Relaxed surfaces of Hf2CuSb3 (P-4m2)

Miller indices refer to the conventional cell with roughly a = 3.9 Å, c = 8.6 Å. A slab's termination, or an adsorbate's site, needn't be the most stable one. Unless it was free, the lattice is the bulk crystal's, which may come from another functional.

A (001) slab (1 Cu, 2 Hf and 3 Sb atoms), relaxed in RPBE:
6
Lattice="3.958 0 0 0 3.958 0 0 0 21.5033" pbc="T T F"
Sb 0 1.979 7.569
Hf 1.979 0 8.488
Cu 0 0 10.752
Sb 1.979 1.979 10.752
Hf 0 1.979 13.016
Sb 1.979 0 13.935

A (001) slab with O added as an adsorbate (4 Cu, 8 Hf, 1 O and 12 Sb atoms), relaxed in RPBE with the first 16 atoms held:
25
Lattice="7.9159 0 0 0 7.9159 0 0 0 21.5033" pbc="T T F"
Sb 0 1.979 6.319
Sb 3.958 1.979 6.319
Sb 0 5.937 6.319
Sb 3.958 5.937 6.319
Hf 1.979 0 7.238
Hf 5.937 0 7.238
Hf 1.979 3.958 7.238
Hf 5.937 3.958 7.238
Cu 0 0 9.502
Cu 3.958 0 9.502
Sb 1.979 1.979 9.502
Sb 5.937 1.979 9.502
Cu 0 3.958 9.502
Cu 3.958 3.958 9.502
Sb 1.979 5.937 9.502
Sb 5.937 5.937 9.502
O 4.308 0 11.809
Hf 3.785 1.93 11.787
Hf 0.103 2.126 11.813
Hf 0.103 5.79 11.813
Hf 3.785 5.986 11.787
Sb 5.812 3.958 12.473
Sb 1.985 3.958 12.989
Sb 1.846 0 13.304
Sb 6.927 0 13.469

A (001) slab with O2H added as an adsorbate (4 Cu, 1 H, 8 Hf, 2 O and 12 Sb atoms), relaxed in RPBE with the first 16 atoms held:
27
Lattice="7.9159 0 0 0 7.9159 0 0 0 21.5033" pbc="T T F"
Sb 0 1.979 6.319
Sb 3.958 1.979 6.319
Sb 0 5.937 6.319
Sb 3.958 5.937 6.319
Hf 1.979 0 7.238
Hf 5.937 0 7.238
Hf 1.979 3.958 7.238
Hf 5.937 3.958 7.238
Cu 0 0 9.502
Cu 3.958 0 9.502
Sb 1.979 1.979 9.502
Sb 5.937 1.979 9.502
Cu 0 3.958 9.502
Cu 3.958 3.958 9.502
Sb 1.979 5.937 9.502
Sb 5.937 5.937 9.502
Hf 3.954 1.978 11.689
Hf 3.956 5.938 11.747
Hf 0 1.979 11.794
Hf 0.032 5.937 12.167
Sb 5.874 0.052 12.627
Sb 5.873 3.906 12.623
Sb 2.045 0.063 12.659
Sb 2.046 3.895 12.655
O 7.808 5.935 14.191
O 1.038 5.915 15.114
H 0.548 5.909 15.96

A (001) slab with O2H added as an adsorbate (4 Cu, 1 H, 8 Hf, 2 O and 12 Sb atoms), relaxed in RPBE with the first 16 atoms held:
27
Lattice="7.9159 0 0 0 7.9159 0 0 0 21.5033" pbc="T T F"
Sb 0 1.979 6.319
Sb 3.958 1.979 6.319
Sb 0 5.937 6.319
Sb 3.958 5.937 6.319
Hf 1.979 0 7.238
Hf 5.937 0 7.238
Hf 1.979 3.958 7.238
Hf 5.937 3.958 7.238
Cu 0 0 9.502
Cu 3.958 0 9.502
Sb 1.979 1.979 9.502
Sb 5.937 1.979 9.502
Cu 0 3.958 9.502
Cu 3.958 3.958 9.502
Sb 1.979 5.937 9.502
Sb 5.937 5.937 9.502
Hf 3.905 1.921 11.748
Hf 0.045 5.977 11.742
Hf 0.061 1.901 11.766
Hf 3.959 5.958 11.866
Sb 5.97 0.016 12.646
Sb 1.931 3.925 12.606
Sb 5.964 3.913 12.558
Sb 1.977 7.908 12.844
O 4.356 5.546 14.283
O 5.407 4.517 14.559
H 3.565 5.094 14.65

A (001) slab (4 Cu, 8 Hf and 12 Sb atoms), relaxed in RPBE with the first 16 atoms held:
24
Lattice="7.9159 0 0 0 7.9159 0 0 0 21.5033" pbc="T T F"
Sb 0 1.979 6.319
Sb 3.958 1.979 6.319
Sb 0 5.937 6.319
Sb 3.958 5.937 6.319
Hf 1.979 0 7.238
Hf 5.937 0 7.238
Hf 1.979 3.958 7.238
Hf 5.937 3.958 7.238
Cu 0 0 9.502
Cu 3.958 0 9.502
Sb 1.979 1.979 9.502
Sb 5.937 1.979 9.502
Cu 0 3.958 9.502
Cu 3.958 3.958 9.502
Sb 1.979 5.937 9.502
Sb 5.937 5.937 9.502
Hf 0.001 1.979 11.775
Hf 3.957 1.978 11.774
Hf 0.003 5.937 11.774
Hf 3.956 5.938 11.775
Sb 1.98 0 12.695
Sb 5.938 -0.001 12.686
Sb 1.98 3.958 12.691
Sb 5.936 3.959 12.682

A (001) slab (1 Cu, 2 Hf and 3 Sb atoms), relaxed in r2SCAN:
6
Lattice="3.9034 0 0 0 3.9034 0 0 0 21.4334" pbc="T T F"
Sb 0 1.952 7.571
Hf 1.952 0 8.476
Cu 0 0 10.717
Sb 1.952 1.952 10.717
Hf 0 1.952 12.957
Sb 1.952 0 13.863

A (001) slab with H added as an adsorbate (2 Cu, 1 H, 4 Hf and 6 Sb atoms), relaxed in r2SCAN with the first 8 atoms held:
13
Lattice="3.9034 3.9034 0 -3.9034 3.9034 0 0 0 21.4334" pbc="T T F"
Sb 0 1.952 6.321
Sb 0 5.855 6.321
Hf -1.952 3.903 7.226
Hf 1.952 3.903 7.226
Cu 0 0 9.467
Sb -1.952 1.952 9.467
Sb 1.952 1.952 9.467
Cu 0 3.903 9.467
H 0 0 11.073
Hf 0 1.847 11.791
Hf 0 5.96 11.791
Sb -1.799 3.903 12.805
Sb 1.799 3.903 12.805

A (001) slab with H added as an adsorbate (2 Cu, 1 H, 4 Hf and 6 Sb atoms), relaxed in r2SCAN with the first 8 atoms held:
13
Lattice="3.9034 3.9034 0 -3.9034 3.9034 0 0 0 21.4334" pbc="T T F"
Sb 0 1.952 6.321
Sb 0 5.855 6.321
Hf -1.952 3.903 7.226
Hf 1.952 3.903 7.226
Cu 0 0 9.467
Sb -1.952 1.952 9.467
Sb 1.952 1.952 9.467
Cu 0 3.903 9.467
Hf 0 1.952 11.688
Hf 0 5.855 11.688
Sb 1.952 3.903 12.603
Sb -1.952 3.903 12.737
H -1.952 3.903 14.44

A (001) slab with S added as an adsorbate (2 Cu, 4 Hf, 1 S and 6 Sb atoms), relaxed in r2SCAN with the first 8 atoms held:
13
Lattice="3.9034 3.9034 0 -3.9034 3.9034 0 0 0 21.4334" pbc="T T F"
Sb 0 1.952 6.321
Sb 0 5.855 6.321
Hf -1.952 3.903 7.226
Hf 1.952 3.903 7.226
Cu 0 0 9.467
Sb -1.952 1.952 9.467
Sb 1.952 1.952 9.467
Cu 0 3.903 9.467
Hf 0 2.304 11.749
Hf 0 5.496 11.751
Sb -2.364 3.899 12.514
Sb 2.364 3.899 12.514
S 0 3.899 13.821

A (001) slab with S added as an adsorbate (2 Cu, 4 Hf, 1 S and 6 Sb atoms), relaxed in r2SCAN with the first 8 atoms held:
13
Lattice="3.9034 3.9034 0 -3.9034 3.9034 0 0 0 21.4334" pbc="T T F"
Sb 0 1.952 6.321
Sb 0 5.855 6.321
Hf -1.952 3.903 7.226
Hf 1.952 3.903 7.226
Cu 0 0 9.467
Sb -1.952 1.952 9.467
Sb 1.952 1.952 9.467
Cu 0 3.903 9.467
Hf -0.315 1.952 11.792
Hf 0.316 5.855 11.793
Sb 1.953 3.504 12.627
Sb -1.951 4.302 12.627
S -1.951 1.952 13.821

A (001) slab (2 Cu, 4 Hf and 6 Sb atoms), relaxed in r2SCAN with the first 8 atoms held:
12
Lattice="3.9034 3.9034 0 -3.9034 3.9034 0 0 0 21.4334" pbc="T T F"
Sb 0 1.952 6.321
Sb 0 5.855 6.321
Hf -1.952 3.903 7.226
Hf 1.952 3.903 7.226
Cu 0 0 9.467
Sb -1.952 1.952 9.467
Sb 1.952 1.952 9.467
Cu 0 3.903 9.467
Hf 0 1.951 11.725
Hf 0 5.853 11.725
Sb -1.952 3.902 12.633
Sb 1.952 3.902 12.633

A (001) slab with N added as an adsorbate (2 Cu, 4 Hf, 1 N and 6 Sb atoms), relaxed in r2SCAN with the first 8 atoms held:
13
Lattice="3.9034 3.9034 0 -3.9034 3.9034 0 0 0 21.4334" pbc="T T F"
Sb 0 1.952 6.321
Sb 0 5.855 6.321
Hf -1.952 3.903 7.226
Hf 1.952 3.903 7.226
Cu 0 0 9.467
Sb -1.952 1.952 9.467
Sb 1.952 1.952 9.467
Cu 0 3.903 9.467
Hf 0 1.865 11.697
N 0 3.902 11.657
Hf 0 5.939 11.699
Sb -1.972 3.902 13.035
Sb 1.972 3.902 13.035
